Relaxed structures: P63/mmc Os(10-10) on I41/amd NbBO4(100)

6 cells of Os(10-10) on 2 of NbBO4(100), with [1-210] along [001]; the film is strained by +0.5% and −4.0% in the plane and +1.0% along its normal. The learned potential PET-MAD placed the film on the substrate, for up to three pairs of terminations. DFT then relaxed up to 6 Å on each side of the interface, with the rest of the substrate held and the rest of the film rigid, and the same atoms of each slab alone.

The interface (B24Nb24O96Os60), relaxed in r2SCAN+rVV10:
204
Lattice="5.4821 0 0 0 12.4323 0 0 0 43.2" pbc="T T F"
O 5.195 0 6.745
O 4.399 3.107 6.746
O 5.195 6.216 6.745
O 4.399 9.323 6.746
O 3.123 1.085 7.696
O 0.99 2.02 7.695
B 5.462 3.105 7.714
O 0.988 4.192 7.693
O 3.123 5.128 7.693
B 4.133 6.214 7.715
O 3.123 7.301 7.696
O 0.99 8.236 7.695
B 5.462 9.321 7.714
O 0.988 10.409 7.693
O 3.123 11.344 7.693
B 4.133 12.43 7.715
Nb 2.829 3.107 7.869
Nb 1.283 6.213 7.868
Nb 2.829 9.323 7.869
Nb 1.283 12.429 7.868
O 4.579 3.106 8.973
O 5.015 6.214 8.972
O 4.579 9.322 8.973
O 5.015 12.43 8.972
O 2.346 3.109 9.828
O 1.768 6.215 9.828
O 2.346 9.325 9.828
O 1.768 12.431 9.828
Nb 5.471 0 10.946
Nb 4.123 3.108 10.947
Nb 5.471 6.216 10.946
Nb 4.123 9.324 10.947
B 2.736 -0.001 10.95
O 3.688 1.111 10.954
O 0.425 1.996 10.955
B 1.376 3.107 10.95
O 0.425 4.22 10.955
O 3.688 5.104 10.956
B 2.736 6.215 10.95
O 3.688 7.328 10.954
O 0.425 8.212 10.955
B 1.376 9.323 10.95
O 0.425 10.436 10.955
O 3.688 11.32 10.956
O 1.783 0 12.057
O 2.329 3.108 12.057
O 1.783 6.216 12.057
O 2.329 9.324 12.057
O 5.07 0 12.943
O 4.524 3.108 12.943
O 5.07 6.216 12.943
O 4.524 9.324 12.943
Nb 1.371 0 14.054
B 4.112 0 14.054
O 3.153 1.111 14.054
O 0.958 1.997 14.054
B 0 3.108 14.054
Nb 2.741 3.108 14.054
O 0.958 4.219 14.054
O 3.153 5.105 14.054
Nb 1.371 6.216 14.054
B 4.112 6.216 14.054
O 3.153 7.327 14.054
O 0.958 8.213 14.054
B 0 9.324 14.054
Nb 2.741 9.324 14.054
O 0.958 10.435 14.054
O 3.153 11.321 14.054
O 5.07 0 15.166
O 4.524 3.108 15.166
O 5.07 6.216 15.166
O 4.524 9.324 15.166
O 1.783 0 16.051
O 2.329 3.108 16.051
O 1.783 6.216 16.051
O 2.329 9.324 16.051
Nb 0 0 17.162
B 2.741 0 17.162
O 3.7 1.111 17.162
O 0.412 1.997 17.162
B 1.371 3.108 17.162
Nb 4.112 3.108 17.162
O 0.412 4.219 17.162
O 3.7 5.105 17.162
Nb 0 6.216 17.162
B 2.741 6.216 17.162
O 3.7 7.327 17.162
O 0.412 8.213 17.162
B 1.371 9.324 17.162
Nb 4.112 9.324 17.162
O 0.412 10.435 17.162
O 3.7 11.321 17.162
O 1.783 0 18.273
O 2.329 3.108 18.273
O 1.783 6.216 18.273
O 2.329 9.324 18.273
O 5.07 0 19.159
O 4.524 3.108 19.159
O 5.07 6.216 19.159
O 4.524 9.324 19.159
Nb 1.367 0.001 20.269
O 3.16 1.113 20.277
O 0.952 1.995 20.276
B -0.001 3.113 20.272
Nb 2.744 3.107 20.269
O 0.962 4.215 20.252
O 3.158 5.107 20.262
Nb 1.373 6.21 20.268
B 4.114 6.214 20.272
O 3.158 7.326 20.288
O 0.954 8.214 20.288
Nb 2.739 9.33 20.268
B 5.48 9.326 20.272
O 0.954 10.434 20.262
O 3.149 11.325 20.252
B 4.112 12.428 20.272
O 4.53 3.134 21.389
O 5.085 6.187 21.381
O 4.509 9.353 21.381
O 5.065 12.406 21.389
O 2.296 3.123 22.258
O 1.791 6.149 22.269
O 2.321 9.391 22.268
O 1.816 12.417 22.258
O 3.725 7.319 23.249
O 0.387 8.22 23.25
O 3.719 1.107 23.407
O 0.393 2 23.407
B 1.325 3.113 23.355
Nb 4.068 3.114 23.398
O 0.389 4.237 23.435
Nb 0.028 6.237 23.376
B 2.747 6.254 23.377
B 1.365 9.285 23.377
Nb 4.084 9.303 23.375
O 3.724 11.303 23.433
Nb 0.045 12.425 23.398
B 2.787 12.426 23.355
O 3.7 5.137 23.497
O 0.412 10.402 23.497
O 2.275 3.12 24.446
O 1.837 12.419 24.447
O 1.801 6.433 24.475
O 2.311 9.106 24.475
Os 2.058 7.768 26.146
Os 2.076 3.611 26.324
Os 4.779 3.604 26.265
Os 4.799 7.768 26.255
Os 2.039 11.925 26.324
Os 4.819 11.932 26.265
Os 3.465 1.54 27.094
Os 0.65 1.564 27.094
Os 0.669 5.677 27.061
Os 3.438 5.686 27.074
Os 0.677 9.85 27.074
Os 3.447 9.859 27.061
Os 0.702 7.762 28.61
Os 3.413 7.774 28.61
Os 0.706 3.638 28.677
Os 3.426 3.631 28.663
Os 0.69 11.905 28.663
Os 3.41 11.898 28.676
Os 2.058 1.552 29.421
Os 4.799 1.552 29.436
Os 2.071 5.704 29.411
Os 4.802 5.707 29.42
Os 2.044 9.832 29.411
Os 4.796 9.829 29.42
Os 2.061 3.626 31.011
Os 2.058 7.768 31
Os 4.799 7.768 31.034
Os 2.055 11.91 31.011
Os 4.8 3.627 31.052
Os 4.798 11.909 31.052
Os 0.687 1.552 31.84
Os 3.428 1.552 31.84
Os 0.687 5.696 31.84
Os 3.428 5.696 31.84
Os 0.687 9.84 31.84
Os 3.428 9.84 31.84
Os 0.688 3.623 33.444
Os 3.429 3.623 33.444
Os 0.688 7.768 33.444
Os 3.429 7.768 33.444
Os 0.688 11.912 33.444
Os 3.429 11.912 33.444
Os 2.06 1.551 34.245
Os 4.801 1.551 34.245
Os 2.06 5.695 34.245
Os 4.801 5.695 34.245
Os 2.06 9.839 34.245
Os 4.801 9.839 34.245
Os 2.06 3.624 35.814
Os 4.801 3.624 35.814
Os 2.06 7.768 35.814
Os 4.801 7.768 35.814
Os 2.06 11.912 35.814
Os 4.801 11.912 35.814
Os 0.692 1.552 36.514
Os 3.433 1.552 36.514
Os 0.692 5.696 36.514
Os 3.433 5.696 36.514
Os 0.692 9.84 36.514
Os 3.433 9.84 36.514

The strained slab of P63/mmc Os(10-10) alone (Os60), relaxed in r2SCAN+rVV10:
60
Lattice="5.4821 0 0 0 12.4323 0 0 0 24" pbc="T T F"
Os 2.058 3.623 6.876
Os 4.799 3.623 6.876
Os 2.058 7.767 6.876
Os 4.799 7.767 6.876
Os 2.058 11.911 6.876
Os 4.799 11.911 6.876
Os 0.687 1.551 7.61
Os 3.428 1.551 7.61
Os 0.687 5.695 7.61
Os 3.428 5.695 7.61
Os 0.687 9.839 7.61
Os 3.428 9.839 7.61
Os 0.687 3.623 9.203
Os 3.428 3.623 9.203
Os 0.687 7.767 9.203
Os 3.428 7.767 9.203
Os 0.687 11.911 9.203
Os 3.428 11.911 9.203
Os 2.058 1.551 9.986
Os 4.799 1.551 9.986
Os 2.058 5.695 9.986
Os 4.799 5.695 9.986
Os 2.058 9.839 9.986
Os 4.799 9.839 9.986
Os 2.058 3.623 11.594
Os 4.799 3.623 11.594
Os 2.058 7.767 11.594
Os 4.799 7.767 11.594
Os 2.058 11.911 11.594
Os 4.799 11.911 11.594
Os 0.688 1.551 12.396
Os 3.429 1.551 12.396
Os 0.688 5.695 12.396
Os 3.429 5.695 12.396
Os 0.688 9.839 12.396
Os 3.429 9.839 12.396
Os 0.688 3.622 14
Os 3.429 3.622 14
Os 0.688 7.766 14
Os 3.429 7.766 14
Os 0.688 11.911 14
Os 3.429 11.911 14
Os 2.06 1.55 14.801
Os 4.801 1.55 14.801
Os 2.06 5.694 14.801
Os 4.801 5.694 14.801
Os 2.06 9.838 14.801
Os 4.801 9.838 14.801
Os 2.06 3.623 16.37
Os 4.801 3.623 16.37
Os 2.06 7.767 16.37
Os 4.801 7.767 16.37
Os 2.06 11.911 16.37
Os 4.801 11.911 16.37
Os 0.692 1.551 17.07
Os 3.433 1.551 17.07
Os 0.692 5.695 17.07
Os 3.433 5.695 17.07
Os 0.692 9.839 17.07
Os 3.433 9.839 17.07
